Relaxed structures from a DFT study of Os on Zr's site in ZrO2 (P21/c)

They can include metastable forms and reference structures, such as a clean host or a free molecule. Learned potentials proposed many of the starting structures, and made any amorphous part.

A periodic cell (O96OsZr47, charge +2, net moment 2 μB), relaxed in HSE06:
144
Lattice="-4.2917 -10.4497 -5.2508 4.2917 -10.4497 5.2508 -11.1685 5.2249 5.2802" pbc="T T T"
Zr -3.38 -10.307 -3.726
O -4.935 -9.105 -2.793
O -4.501 -6.549 -2.487
O -4.513 -11.783 -2.409
O -7.752 -9.522 -1.86
O -2.58 -4.237 -1.88
O -2.603 -14.786 -1.833
O -2.616 -9.564 -1.835
Zr -6.07 -10.664 -1.497
Zr -6.074 -5.463 -1.5
Zr -3.802 -13.298 -1.066
Zr -8.964 -8.06 -1.085
Zr -3.805 -8.069 -1.114
O -2.129 -17.39 -0.773
O -2.097 -12.181 -0.775
O -7.27 -12.134 -0.755
O -7.264 -6.933 -0.76
O -2.12 -6.905 -0.779
O -12.426 -6.922 -0.744
O -0.251 -19.909 -0.266
O -5.375 -14.421 -0.096
O -0.212 -14.44 -0.12
O -10.517 -9.177 -0.109
O -5.36 -9.173 -0.125
O -0.252 -9.181 -0.133
O -10.548 -3.958 -0.102
O -0.237 -3.988 -0.104
O -5.36 -3.938 -0.141
O -10.078 -6.499 0.138
O -4.933 -6.477 0.144
O -4.927 -11.725 0.173
O -3.003 -3.456 0.692
O -3.037 -13.977 0.813
O -8.181 -8.761 0.794
O -3.033 -8.733 0.789
O -13.42 -3.529 0.8
O -8.196 -3.515 0.797
Zr -1.377 -18.067 1.124
Zr -6.485 -12.835 1.125
Zr -1.346 -12.847 1.101
Zr -11.621 -7.635 1.123
Zr -6.485 -7.609 1.124
Zr -1.355 -7.59 1.103
Zr -11.676 -2.399 1.119
Zr -6.502 -2.377 1.114
Zr -1.265 -2.396 1.193
Zr 0.827 -10.213 1.43
Zr 0.897 -15.471 1.522
Zr -9.384 -10.24 1.536
Zr -4.236 -10.221 1.537
Zr -9.399 -5.005 1.541
Zr -4.228 -4.964 1.509
Zr 0.919 -5.02 1.532
Zr -4.236 0.211 1.537
Zr -4.259 -15.45 1.558
O -2.499 -11.335 1.846
O -2.54 -6.097 1.837
O -2.525 -0.916 1.84
O -2.559 -16.615 1.866
O -7.696 -11.376 1.875
O -12.816 -6.145 1.882
O -7.691 -6.131 1.861
O -7.7 -0.901 1.854
O -5.817 -14.333 2.525
O -0.657 -14.321 2.516
O -10.955 -9.14 2.524
O -5.797 -9.108 2.52
O -0.565 -9.089 2.531
O -10.971 -3.88 2.521
O -5.801 -3.872 2.493
O -0.636 -3.868 2.532
O -5.808 1.341 2.514
O -5.38 -17.012 2.761
O -10.521 -11.851 2.76
O -5.351 -11.789 2.782
O -0.148 -11.763 2.758
O -10.496 -6.586 2.769
O -5.352 -6.549 2.782
O -0.234 -6.54 2.766
O -10.536 -1.322 2.776
O -5.361 -1.33 2.751
O 1.865 -9.461 3.339
O -8.641 -14.754 3.387
O -3.479 -14.774 3.424
O -8.623 -9.556 3.427
O -3.451 -9.525 3.415
O -8.632 -4.316 3.421
O -3.45 -4.262 3.37
O -8.629 0.908 3.432
Zr -12.071 -10.697 3.746
Zr -1.77 -10.668 3.744
Zr -12.083 -5.461 3.735
Zr -6.931 -5.444 3.739
Zr -1.796 -5.426 3.739
Zr -6.931 -0.203 3.74
Zr -6.931 -15.902 3.752
Zr -6.927 -10.691 3.752
Zr -12.082 -0.215 3.762
Zr 0.43 -13.301 4.124
Zr -4.68 -2.813 4.149
Zr -9.839 -13.325 4.175
Zr -4.683 -13.285 4.174
Zr -9.828 -8.082 4.154
Zr -4.674 -8.058 4.161
Zr 0.423 -7.972 4.201
Zr -9.841 -2.828 4.155
Zr -9.835 2.396 4.256
O 2.407 -11.887 4.387
O -8.15 -12.18 4.49
O -2.961 -12.154 4.474
O -8.13 -6.932 4.493
O -2.981 -6.907 4.488
O -8.14 -1.704 4.482
O -1.097 -9.173 5.136
O -6.23 -3.951 5.13
O -6.256 -9.176 5.154
O -10.971 -11.795 5.408
O -5.815 -11.724 5.405
O -0.607 -11.721 5.365
O -10.942 -6.498 5.392
O -5.803 -6.51 5.449
O -0.627 -6.518 5.386
O -10.945 -1.29 5.411
O -5.8 -1.269 5.382
O -10.783 3.726 5.646
O -3.909 -8.751 6.04
O 1.255 -8.778 5.983
O -9.059 -8.747 6.045
O -9.073 -3.546 6.032
O -3.893 -3.537 6.021
O -9.001 1.628 6.046
Zr -7.362 -7.671 6.338
Zr -7.377 -2.384 6.335
Zr -2.221 -7.631 6.377
Zr -5.108 -10.222 6.812
Zr -5.079 -4.986 6.766
O -8.572 -11.35 7.12
O -3.443 -6.161 7.127
O -8.579 -6.111 7.117
O -8.574 -0.945 7.133
O -6.647 -9.034 7.793
O -6.776 -3.949 7.751
O -6.364 -6.412 8.173
Os -7.884 -5.356 8.776

A periodic cell (O96OsZr47, charge +1, net moment 3 μB), relaxed in HSE06:
144
Lattice="-4.2917 -10.4497 -5.2508 4.2917 -10.4497 5.2508 -11.1685 5.2249 5.2802" pbc="T T T"
Zr -3.381 -10.297 -3.729
O -4.937 -9.099 -2.783
O -4.496 -6.548 -2.485
O -4.512 -11.774 -2.429
O -2.586 -4.276 -1.86
O -2.608 -14.787 -1.826
O -2.618 -9.565 -1.829
O -7.762 -9.531 -1.836
Zr -6.071 -10.666 -1.498
Zr -6.054 -5.437 -1.498
Zr -3.809 -13.292 -1.081
Zr -8.959 -8.054 -1.081
Zr -3.806 -8.068 -1.112
O -2.113 -17.404 -0.782
O -2.097 -12.18 -0.781
O -7.271 -12.143 -0.754
O -12.409 -6.935 -0.754
O -7.255 -6.924 -0.765
O -2.113 -6.921 -0.788
O -0.252 -19.869 -0.245
O -5.378 -14.411 -0.104
O -0.21 -14.435 -0.119
O -10.514 -9.177 -0.106
O -5.369 -9.17 -0.123
O -0.249 -9.18 -0.128
O -10.546 -3.958 -0.102
O -0.224 -3.988 -0.116
O -5.344 -3.923 -0.135
O -10.074 -6.495 0.144
O -4.928 -6.471 0.145
O -4.932 -11.721 0.164
O -3.005 -3.462 0.726
O -3.043 -13.969 0.807
O -8.186 -8.747 0.806
O -3.046 -8.727 0.793
O -13.412 -3.52 0.809
O -8.194 -3.518 0.799
Zr -1.374 -18.064 1.124
Zr -6.49 -12.837 1.125
Zr -1.344 -12.846 1.108
Zr -11.628 -7.634 1.124
Zr -6.483 -7.604 1.122
Zr -1.356 -7.591 1.103
Zr -11.67 -2.398 1.121
Zr -6.489 -2.383 1.11
Zr -1.28 -2.357 1.133
Zr 0.901 -15.464 1.528
Zr -4.252 -15.45 1.55
Zr -9.387 -10.234 1.541
Zr -4.242 -10.221 1.537
Zr 0.827 -10.204 1.473
Zr -9.398 -5.004 1.546
Zr -4.227 -4.959 1.512
Zr 0.912 -5.005 1.529
Zr -4.237 0.218 1.538
O -2.519 -11.341 1.845
O -2.536 -6.093 1.834
O -2.538 -16.586 1.858
O -7.694 -11.364 1.872
O -12.809 -6.132 1.877
O -7.692 -6.13 1.867
O -7.692 -0.903 1.855
O -2.53 -0.899 1.852
O -5.814 -14.334 2.523
O -0.64 -14.311 2.514
O -10.954 -9.135 2.528
O -5.804 -9.106 2.52
O -0.629 -9.086 2.512
O -10.969 -3.884 2.524
O -5.804 -3.875 2.502
O -0.637 -3.86 2.515
O -5.809 1.344 2.515
O -5.371 -17.011 2.764
O -10.519 -11.847 2.764
O -5.357 -11.792 2.779
O -0.178 -11.763 2.75
O -10.494 -6.585 2.779
O -5.354 -6.554 2.78
O -0.223 -6.549 2.764
O -10.525 -1.337 2.775
O -5.358 -1.335 2.758
O -8.65 -14.766 3.404
O -3.474 -14.769 3.425
O -8.627 -9.557 3.441
O -3.466 -9.536 3.421
O 1.705 -9.538 3.408
O -8.631 -4.32 3.431
O -3.46 -4.279 3.391
O -8.628 0.905 3.432
Zr -12.073 -10.694 3.749
Zr -1.774 -10.67 3.743
Zr -12.08 -5.459 3.744
Zr -6.928 -5.447 3.746
Zr -1.781 -5.428 3.735
Zr -6.928 -0.205 3.741
Zr -6.929 -15.905 3.753
Zr -6.928 -10.687 3.755
Zr -12.072 -0.22 3.759
Zr 0.511 -13.252 4.133
Zr -9.846 -13.323 4.184
Zr -4.681 -13.286 4.173
Zr -9.824 -8.072 4.171
Zr -4.674 -8.057 4.163
Zr 0.446 -8.014 4.181
Zr -9.84 -2.832 4.165
Zr -4.681 -2.821 4.16
Zr -9.846 2.404 4.23
O 2.334 -11.988 4.403
O -8.143 -12.183 4.486
O -2.969 -12.153 4.477
O -8.123 -6.932 4.508
O -2.974 -6.915 4.48
O -8.135 -1.707 4.484
O -1.098 -9.172 5.134
O -6.235 -3.957 5.143
O -6.251 -9.175 5.156
O -10.963 -11.781 5.41
O -5.81 -11.724 5.404
O -0.62 -11.71 5.373
O -10.942 -6.494 5.405
O -5.793 -6.511 5.44
O -0.629 -6.504 5.388
O -10.944 -1.286 5.41
O -5.8 -1.267 5.389
O -10.774 3.757 5.614
O -3.906 -8.744 6.045
O 1.231 -8.735 6.034
O -3.906 -3.529 6.043
O -9.061 -8.729 6.071
O -9.08 -3.53 6.052
O -9.006 1.645 6.057
Zr -7.381 -2.38 6.345
Zr -7.347 -7.658 6.371
Zr -2.207 -7.625 6.37
Zr -5.1 -10.227 6.809
Zr -5.09 -5.004 6.784
O -8.562 -11.348 7.112
O -8.562 -6.09 7.123
O -3.427 -6.148 7.118
O -8.567 -0.928 7.129
O -6.654 -9.076 7.784
O -6.785 -3.941 7.765
O -6.319 -6.486 8.138
Os -7.871 -5.342 8.778

A periodic cell (O96OsZr47, net moment 2 μB), relaxed in HSE06:
144
Lattice="-4.2917 -10.4497 -5.2508 4.2917 -10.4497 5.2508 -11.1685 5.2249 5.2802" pbc="T T T"
Zr -3.392 -10.277 -3.738
O -4.945 -9.104 -2.754
O -4.49 -6.562 -2.492
O -4.515 -11.771 -2.442
O -2.596 -4.31 -1.857
O -2.611 -14.78 -1.835
O -2.615 -9.56 -1.834
O -7.769 -9.538 -1.83
Zr -6.07 -10.669 -1.5
Zr -6.044 -5.435 -1.51
Zr -3.817 -13.289 -1.094
Zr -8.959 -8.054 -1.084
Zr -3.808 -8.07 -1.107
O -2.111 -17.396 -0.785
O -7.271 -12.153 -0.761
O -2.104 -12.174 -0.786
O -12.404 -6.94 -0.765
O -7.252 -6.925 -0.771
O -2.106 -6.933 -0.788
O -0.243 -19.762 -0.17
O -5.38 -14.409 -0.113
O -0.22 -14.426 -0.129
O -10.514 -9.18 -0.111
O -5.373 -9.174 -0.116
O -0.239 -9.186 -0.129
O -10.537 -3.961 -0.107
O -0.219 -3.989 -0.124
O -5.35 -3.931 -0.132
O -10.073 -6.495 0.142
O -4.923 -6.48 0.139
O -4.935 -11.722 0.158
O -3.014 -3.48 0.745
O -3.046 -13.967 0.798
O -8.188 -8.742 0.804
O -3.046 -8.734 0.795
O -13.379 -3.527 0.809
O -8.193 -3.519 0.798
Zr -1.349 -18.088 1.107
Zr -6.494 -12.844 1.121
Zr -1.344 -12.847 1.105
Zr -11.636 -7.628 1.119
Zr -6.484 -7.606 1.117
Zr -1.349 -7.601 1.103
Zr -11.663 -2.397 1.116
Zr -6.482 -2.388 1.103
Zr -1.299 -2.339 1.096
Zr -4.238 -15.457 1.542
Zr 0.902 -15.467 1.522
Zr -9.391 -10.234 1.539
Zr -4.247 -10.224 1.538
Zr 0.854 -10.222 1.488
Zr -9.397 -5.005 1.544
Zr -4.231 -4.966 1.508
Zr 0.908 -4.998 1.522
Zr -4.241 0.222 1.534
O -2.528 -16.583 1.847
O -2.532 -11.347 1.844
O -2.535 -6.103 1.831
O -7.689 -0.901 1.848
O -7.692 -11.361 1.862
O -12.811 -6.129 1.871
O -7.69 -6.128 1.861
O -2.537 -0.891 1.852
O -5.807 -14.336 2.516
O -0.637 -14.317 2.5
O -10.956 -9.125 2.522
O -5.807 -9.105 2.518
O -0.636 -9.094 2.508
O -10.962 -3.883 2.523
O -5.806 -3.878 2.503
O -0.641 -3.863 2.504
O -5.811 1.346 2.511
O -0.199 -11.768 2.749
O -5.366 -17.013 2.76
O -10.515 -11.82 2.767
O -5.36 -11.794 2.776
O -10.495 -6.579 2.776
O -5.356 -6.559 2.776
O -0.219 -6.556 2.759
O -10.517 -1.339 2.775
O -5.359 -1.339 2.757
O -8.638 -14.769 3.412
O -3.469 -14.771 3.422
O -8.627 -9.554 3.43
O -3.472 -9.54 3.421
O 1.697 -9.53 3.418
O -8.628 -4.323 3.43
O -3.467 -4.294 3.397
O -8.63 0.906 3.428
Zr -6.928 -15.903 3.746
Zr -12.075 -10.689 3.748
Zr -1.772 -10.672 3.739
Zr -12.081 -5.459 3.742
Zr -6.927 -5.452 3.747
Zr -1.778 -5.431 3.728
Zr -6.933 -0.208 3.736
Zr -6.931 -10.689 3.755
Zr -12.071 -0.227 3.756
Zr 0.553 -13.237 4.132
Zr -9.86 -13.33 4.187
Zr -4.677 -13.289 4.169
Zr -9.827 -8.074 4.167
Zr -4.68 -8.06 4.165
Zr 0.458 -8.028 4.171
Zr -9.836 -2.837 4.168
Zr -4.682 -2.828 4.16
Zr -9.856 2.416 4.215
O 2.296 -12.079 4.412
O -8.138 -12.176 4.487
O -2.969 -12.156 4.474
O -8.123 -6.939 4.495
O -2.974 -6.92 4.474
O -8.132 -1.71 4.48
O -1.099 -9.172 5.13
O -6.238 -3.961 5.14
O -6.246 -9.185 5.151
O -10.953 -11.761 5.405
O -5.799 -11.728 5.401
O -0.624 -11.707 5.374
O -10.946 -6.5 5.401
O -5.798 -6.51 5.432
O -0.632 -6.499 5.383
O -10.941 -1.288 5.409
O -5.798 -1.27 5.388
O -10.774 3.781 5.592
O -3.906 -8.741 6.045
O 1.225 -8.725 6.044
O -3.911 -3.526 6.047
O -9.059 -8.756 6.052
O -9.069 -3.534 6.055
O -9.011 1.654 6.052
Zr -7.367 -7.639 6.384
Zr -2.206 -7.619 6.364
Zr -7.373 -2.38 6.356
Zr -5.103 -10.224 6.804
Zr -5.108 -5.004 6.796
O -8.556 -11.356 7.113
O -8.612 -6.162 7.115
O -3.423 -6.142 7.112
O -8.566 -0.923 7.124
O -6.66 -9.079 7.78
O -6.742 -3.892 7.77
O -6.303 -6.491 8.109
Os -7.861 -5.334 8.775

A periodic cell (O96OsZr47, charge -1, net moment 1 μB), relaxed in HSE06:
144
Lattice="-4.2917 -10.4497 -5.2508 4.2917 -10.4497 5.2508 -11.1685 5.2249 5.2802" pbc="T T T"
Zr -3.394 -10.264 -3.74
O -4.949 -9.107 -2.737
O -4.512 -11.771 -2.453
O -4.488 -6.57 -2.495
O -2.612 -14.771 -1.836
O -2.613 -9.556 -1.833
O -7.774 -9.543 -1.82
O -2.608 -4.333 -1.844
Zr -6.068 -10.669 -1.502
Zr -6.039 -5.433 -1.516
Zr -3.819 -13.284 -1.099
Zr -8.96 -8.053 -1.082
Zr -3.809 -8.069 -1.103
O -2.104 -17.386 -0.781
O -7.269 -12.157 -0.764
O -2.105 -12.166 -0.784
O -12.392 -6.945 -0.771
O -7.25 -6.928 -0.773
O -2.102 -6.942 -0.79
O -0.234 -19.694 -0.119
O -5.38 -14.4 -0.119
O -0.222 -14.415 -0.129
O -10.516 -9.181 -0.108
O -5.378 -9.175 -0.11
O -0.23 -9.182 -0.124
O -10.529 -3.961 -0.108
O -0.22 -3.979 -0.129
O -5.361 -3.939 -0.12
O -10.069 -6.495 0.147
O -4.919 -6.484 0.134
O -4.936 -11.719 0.154
O -3.047 -13.963 0.795
O -8.192 -8.735 0.81
O -3.052 -8.735 0.799
O -13.354 -3.536 0.809
O -8.195 -3.514 0.805
O -3.024 -3.491 0.773
Zr -1.334 -18.093 1.1
Zr -6.499 -12.847 1.12
Zr -1.339 -12.843 1.108
Zr -11.642 -7.623 1.12
Zr -6.484 -7.608 1.114
Zr -1.344 -7.606 1.104
Zr -11.659 -2.396 1.116
Zr -6.481 -2.39 1.107
Zr -1.314 -2.331 1.073
Zr -4.233 -15.457 1.538
Zr 0.906 -15.46 1.524
Zr -9.396 -10.23 1.547
Zr -4.249 -10.227 1.542
Zr 0.88 -10.217 1.526
Zr -9.397 -5.004 1.546
Zr -4.235 -4.975 1.515
Zr 0.908 -4.989 1.519
Zr -4.241 0.228 1.533
O -2.524 -16.573 1.846
O -2.541 -11.353 1.846
O -2.534 -6.108 1.831
O -7.688 -0.896 1.847
O -7.69 -11.352 1.86
O -12.813 -6.126 1.872
O -7.688 -6.125 1.858
O -2.542 -0.887 1.861
O -5.8 -14.333 2.515
O -0.643 -14.326 2.496
O -10.955 -9.111 2.524
O -5.81 -9.104 2.519
O -0.676 -9.101 2.497
O -10.959 -3.883 2.525
O -5.807 -3.88 2.51
O -0.644 -3.864 2.5
O -5.811 1.348 2.513
O -0.21 -11.778 2.749
O -5.354 -17.015 2.766
O -10.511 -11.795 2.776
O -5.363 -11.794 2.776
O -10.494 -6.571 2.782
O -5.355 -6.563 2.764
O -0.213 -6.562 2.754
O -10.511 -1.342 2.775
O -5.362 -1.341 2.764
O -8.626 -14.772 3.421
O -3.468 -14.771 3.427
O -8.628 -9.551 3.437
O -3.481 -9.551 3.429
O 1.636 -9.529 3.421
O -8.626 -4.324 3.433
O -3.472 -4.309 3.411
O -8.634 0.909 3.428
Zr -6.925 -15.901 3.741
Zr -1.769 -10.67 3.739
Zr -6.921 -5.452 3.747
Zr -1.769 -5.436 3.728
Zr -6.934 -0.209 3.738
Zr -12.075 -10.683 3.755
Zr -6.934 -10.689 3.758
Zr -12.077 -5.454 3.75
Zr -12.07 -0.225 3.756
Zr 0.562 -13.231 4.15
Zr -9.868 -13.339 4.186
Zr -4.674 -13.288 4.168
Zr -9.824 -8.064 4.177
Zr -4.68 -8.059 4.165
Zr 0.477 -8.058 4.157
Zr -9.83 -2.837 4.175
Zr -4.68 -2.834 4.169
Zr -9.863 2.432 4.191
O 2.239 -12.116 4.441
O -8.136 -12.174 4.487
O -2.97 -12.159 4.475
O -8.118 -6.939 4.493
O -2.967 -6.932 4.464
O -8.128 -1.707 4.479
O -1.101 -9.174 5.134
O -6.241 -3.962 5.141
O -6.242 -9.187 5.151
O -10.943 -11.742 5.407
O -5.795 -11.726 5.4
O -0.635 -11.707 5.384
O -10.944 -6.498 5.408
O -5.789 -6.504 5.397
O -0.64 -6.483 5.388
O -10.939 -1.281 5.407
O -5.795 -1.268 5.395
O -10.788 3.812 5.556
O -9.059 -8.747 6.063
O -3.909 -8.732 6.052
O 1.222 -8.715 6.06
O -9.061 -3.524 6.057
O -3.913 -3.516 6.053
O -9.018 1.669 6.055
Zr -7.351 -7.622 6.394
Zr -2.2 -7.611 6.361
Zr -7.363 -2.377 6.371
Zr -5.104 -10.222 6.805
Zr -5.126 -5.015 6.81
O -8.552 -11.357 7.112
O -8.58 -6.152 7.107
O -3.394 -6.12 7.097
O -8.562 -0.912 7.124
O -6.675 -9.099 7.781
O -6.7 -3.852 7.762
O -6.188 -6.537 8.028
Os -7.82 -5.344 8.79

A periodic cell (O96OsZr47, charge -1, net moment 1 μB), relaxed in HSE06:
144
Lattice="-4.2917 -10.4497 -5.2508 4.2917 -10.4497 5.2508 -11.1685 5.2249 5.2802" pbc="T T T"
Zr -3.397 -10.267 -3.742
O -4.952 -9.11 -2.739
O -4.515 -11.774 -2.455
O -4.491 -6.573 -2.497
O -2.615 -14.774 -1.837
O -2.616 -9.559 -1.835
O -7.777 -9.546 -1.822
O -2.611 -4.336 -1.846
Zr -6.072 -10.673 -1.503
Zr -6.042 -5.436 -1.518
Zr -3.822 -13.287 -1.101
Zr -8.963 -8.056 -1.084
Zr -3.812 -8.072 -1.104
O -2.107 -17.39 -0.783
O -7.272 -12.16 -0.765
O -2.108 -12.17 -0.786
O -12.395 -6.948 -0.772
O -7.253 -6.931 -0.775
O -2.105 -6.946 -0.791
O -0.237 -19.696 -0.121
O -5.383 -14.403 -0.12
O -0.225 -14.418 -0.13
O -10.519 -9.185 -0.11
O -5.381 -9.178 -0.112
O -0.233 -9.186 -0.126
O -10.533 -3.964 -0.109
O -0.224 -3.982 -0.131
O -5.364 -3.942 -0.121
O -10.072 -6.498 0.146
O -4.923 -6.487 0.132
O -4.939 -11.723 0.152
O -3.05 -13.966 0.793
O -8.195 -8.739 0.808
O -3.055 -8.738 0.797
O -13.357 -3.539 0.808
O -8.198 -3.517 0.803
O -3.027 -3.494 0.771
Zr -1.337 -18.096 1.098
Zr -6.502 -12.85 1.119
Zr -1.342 -12.847 1.106
Zr -11.645 -7.626 1.118
Zr -6.487 -7.611 1.113
Zr -1.347 -7.609 1.102
Zr -11.662 -2.399 1.114
Zr -6.484 -2.393 1.105
Zr -1.317 -2.335 1.071
Zr -4.236 -15.46 1.536
Zr 0.903 -15.463 1.522
Zr -9.399 -10.233 1.545
Zr -4.252 -10.23 1.54
Zr 0.877 -10.22 1.524
Zr -9.4 -5.007 1.545
Zr -4.238 -4.978 1.513
Zr 0.905 -4.992 1.518
Zr -4.244 0.224 1.532
O -2.527 -16.576 1.844
O -2.544 -11.356 1.845
O -2.537 -6.111 1.83
O -7.691 -0.899 1.845
O -7.693 -11.355 1.858
O -12.816 -6.129 1.87
O -7.691 -6.128 1.856
O -2.545 -0.89 1.859
O -5.803 -14.337 2.513
O -0.646 -14.329 2.494
O -10.958 -9.114 2.523
O -5.813 -9.107 2.518
O -0.679 -9.104 2.495
O -10.962 -3.886 2.524
O -5.81 -3.883 2.508
O -0.647 -3.867 2.499
O -5.814 1.345 2.511
O -0.213 -11.781 2.747
O -5.357 -17.018 2.764
O -10.514 -11.798 2.774
O -5.366 -11.797 2.775
O -10.497 -6.574 2.78
O -5.358 -6.566 2.762
O -0.216 -6.565 2.753
O -10.515 -1.345 2.774
O -5.365 -1.344 2.762
O -8.629 -14.775 3.42
O -3.471 -14.775 3.425
O -8.631 -9.554 3.435
O -3.484 -9.555 3.427
O 1.632 -9.533 3.419
O -8.629 -4.327 3.431
O -3.476 -4.312 3.409
O -8.637 0.905 3.427
Zr -6.928 -15.905 3.74
Zr -1.772 -10.674 3.737
Zr -12.079 -5.457 3.749
Zr -6.924 -5.455 3.745
Zr -1.772 -5.44 3.726
Zr -6.937 -0.212 3.736
Zr -12.078 -10.686 3.753
Zr -6.937 -10.692 3.757
Zr -12.073 -0.228 3.754
Zr 0.559 -13.234 4.148
Zr -9.872 -13.343 4.184
Zr -4.677 -13.291 4.166
Zr -9.827 -8.067 4.176
Zr -4.683 -8.063 4.164
Zr 0.474 -8.06 4.155
Zr -9.834 -2.841 4.173
Zr -4.683 -2.837 4.168
Zr -9.866 2.429 4.19
O 2.236 -12.119 4.44
O -8.139 -12.177 4.485
O -2.973 -12.162 4.473
O -8.121 -6.942 4.492
O -2.97 -6.936 4.462
O -8.131 -1.71 4.477
O -6.245 -9.19 5.15
O -1.104 -9.177 5.132
O -6.244 -3.965 5.14
O -10.947 -11.745 5.405
O -5.798 -11.73 5.399
O -0.638 -11.711 5.382
O -10.947 -6.501 5.407
O -5.792 -6.507 5.396
O -0.643 -6.487 5.386
O -10.942 -1.284 5.406
O -5.798 -1.272 5.393
O -10.791 3.809 5.554
O -3.912 -8.735 6.05
O -9.062 -8.75 6.062
O 1.219 -8.718 6.058
O -9.064 -3.528 6.055
O -3.916 -3.52 6.052
O -9.021 1.665 6.054
Zr -7.354 -7.626 6.393
Zr -2.203 -7.614 6.36
Zr -7.366 -2.38 6.369
Zr -5.107 -10.226 6.803
Zr -5.129 -5.019 6.808
O -8.555 -11.36 7.111
O -8.583 -6.155 7.106
O -3.397 -6.123 7.095
O -8.565 -0.915 7.122
O -6.678 -9.102 7.779
O -6.703 -3.855 7.761
O -6.191 -6.54 8.026
Os -7.824 -5.347 8.789

A periodic cell (O96OsZr47, charge -2, net moment 2 μB), relaxed in HSE06:
144
Lattice="-4.2917 -10.4497 -5.2508 4.2917 -10.4497 5.2508 -11.1685 5.2249 5.2802" pbc="T T T"
Zr -3.407 -10.228 -3.719
O -4.977 -9.102 -2.725
O -4.524 -11.762 -2.498
O -4.508 -6.577 -2.494
O -2.622 -14.755 -1.833
O -7.786 -9.555 -1.797
O -2.624 -9.549 -1.841
O -2.648 -4.364 -1.83
Zr -6.082 -10.68 -1.501
Zr -6.073 -5.454 -1.518
Zr -3.826 -13.272 -1.102
Zr -8.98 -8.059 -1.079
Zr -3.812 -8.06 -1.088
O -2.105 -17.39 -0.783
O -2.119 -12.144 -0.787
O -12.362 -6.971 -0.8
O -7.248 -6.957 -0.793
O -2.098 -6.957 -0.785
O -7.277 -12.154 -0.736
O -0.221 -19.518 -0.087
O -5.38 -14.399 -0.123
O -0.242 -14.388 -0.125
O -10.531 -9.187 -0.099
O -5.38 -9.179 -0.1
O -0.22 -9.173 -0.124
O -10.521 -3.96 -0.103
O -5.413 -3.97 -0.117
O -0.238 -3.952 -0.138
O -4.936 -11.718 0.137
O -4.92 -6.497 0.121
O -10.065 -6.495 0.153
O -3.058 -13.946 0.793
O -8.203 -8.72 0.821
O -3.042 -8.741 0.804
O -13.347 -3.529 0.796
O -8.21 -3.491 0.824
O -3.064 -3.531 0.78
Zr -1.347 -18.037 1.128
Zr -6.517 -12.846 1.119
Zr -1.334 -12.828 1.092
Zr -11.665 -7.608 1.116
Zr -6.487 -7.615 1.109
Zr -1.307 -7.637 1.112
Zr -11.658 -2.403 1.124
Zr -6.495 -2.382 1.123
Zr -1.364 -2.342 1.069
Zr -4.255 -15.439 1.53
Zr 0.919 -15.448 1.51
Zr -4.245 -10.23 1.541
Zr -9.403 -5.003 1.548
Zr -4.232 -5.011 1.531
Zr 0.912 -4.971 1.512
Zr 1.033 -10.279 1.596
Zr -9.409 -10.218 1.556
Zr -4.248 0.222 1.553
O -2.531 -16.529 1.834
O -2.538 -11.346 1.843
O -7.67 -6.092 1.814
O -2.521 -6.131 1.836
O -7.694 -0.889 1.84
O -7.692 -11.342 1.859
O -12.841 -6.12 1.87
O -2.662 -1.002 1.958
O -5.796 -14.32 2.519
O -0.673 -14.343 2.499
O -10.96 -9.074 2.53
O -5.809 -9.105 2.516
O -0.641 -9.106 2.529
O -10.97 -3.884 2.526
O -5.799 -3.885 2.504
O -0.65 -3.855 2.5
O -5.819 1.345 2.525
O -5.344 -6.577 2.725
O -5.324 -17.021 2.769
O -5.358 -11.785 2.774
O -0.218 -11.823 2.751
O -10.504 -11.713 2.798
O -0.196 -6.567 2.755
O -10.504 -6.547 2.779
O -10.513 -1.36 2.782
O -5.391 -1.346 2.777
O -8.597 -14.791 3.448
O -3.486 -14.776 3.439
O -8.634 -9.561 3.439
O -3.475 -9.559 3.428
O -3.471 -4.33 3.418
O -8.643 0.889 3.424
O -8.646 -4.342 3.457
O 1.62 -9.659 3.576
Zr -6.913 -15.904 3.735
Zr -6.923 -10.667 3.749
Zr -1.752 -10.663 3.73
Zr -6.912 -5.451 3.727
Zr -1.757 -5.45 3.724
Zr -6.94 -0.22 3.748
Zr -12.082 -10.659 3.764
Zr -12.064 -5.437 3.764
Zr -12.072 -0.222 3.759
Zr -9.815 -13.291 4.128
Zr 0.422 -13.335 4.139
Zr -9.856 2.431 4.102
Zr -4.675 -13.275 4.174
Zr -4.673 -8.051 4.159
Zr 0.482 -8.079 4.17
Zr -9.816 -8.048 4.179
Zr -9.83 -2.838 4.193
Zr -4.678 -2.85 4.177
O 2.158 -12.271 4.386
O -8.076 -6.994 4.399
O -8.111 -12.171 4.47
O -2.96 -12.164 4.471
Os 3.149 -10.666 4.517
O -2.948 -6.951 4.451
O -8.12 -1.719 4.471
O -6.216 -9.192 5.137
O -1.1 -9.188 5.147
O -6.251 -3.953 5.116
O -5.772 -6.473 5.297
O -10.945 -11.695 5.411
O -5.795 -11.725 5.402
O -0.634 -11.728 5.385
O -10.946 -6.492 5.403
O -0.635 -6.481 5.384
O -10.938 -1.262 5.408
O -5.785 -1.265 5.405
O -10.78 3.893 5.41
O -3.898 -3.524 6.042
O -9.059 -8.761 6.052
O -3.909 -8.723 6.055
O 1.191 -8.667 6.127
O -9.071 -3.471 6.12
O -9.051 1.71 6.055
Zr -7.318 -7.588 6.376
Zr -2.2 -7.605 6.364
Zr -7.336 -2.377 6.393
Zr -5.115 -10.221 6.796
Zr -5.151 -5.034 6.823
O -8.536 -6.159 6.933
O -8.56 -11.37 7.112
O -3.322 -6.073 7.067
O -8.544 -0.873 7.12
O -6.51 -3.732 7.701
O -6.72 -9.163 7.77
O -5.958 -6.728 7.813
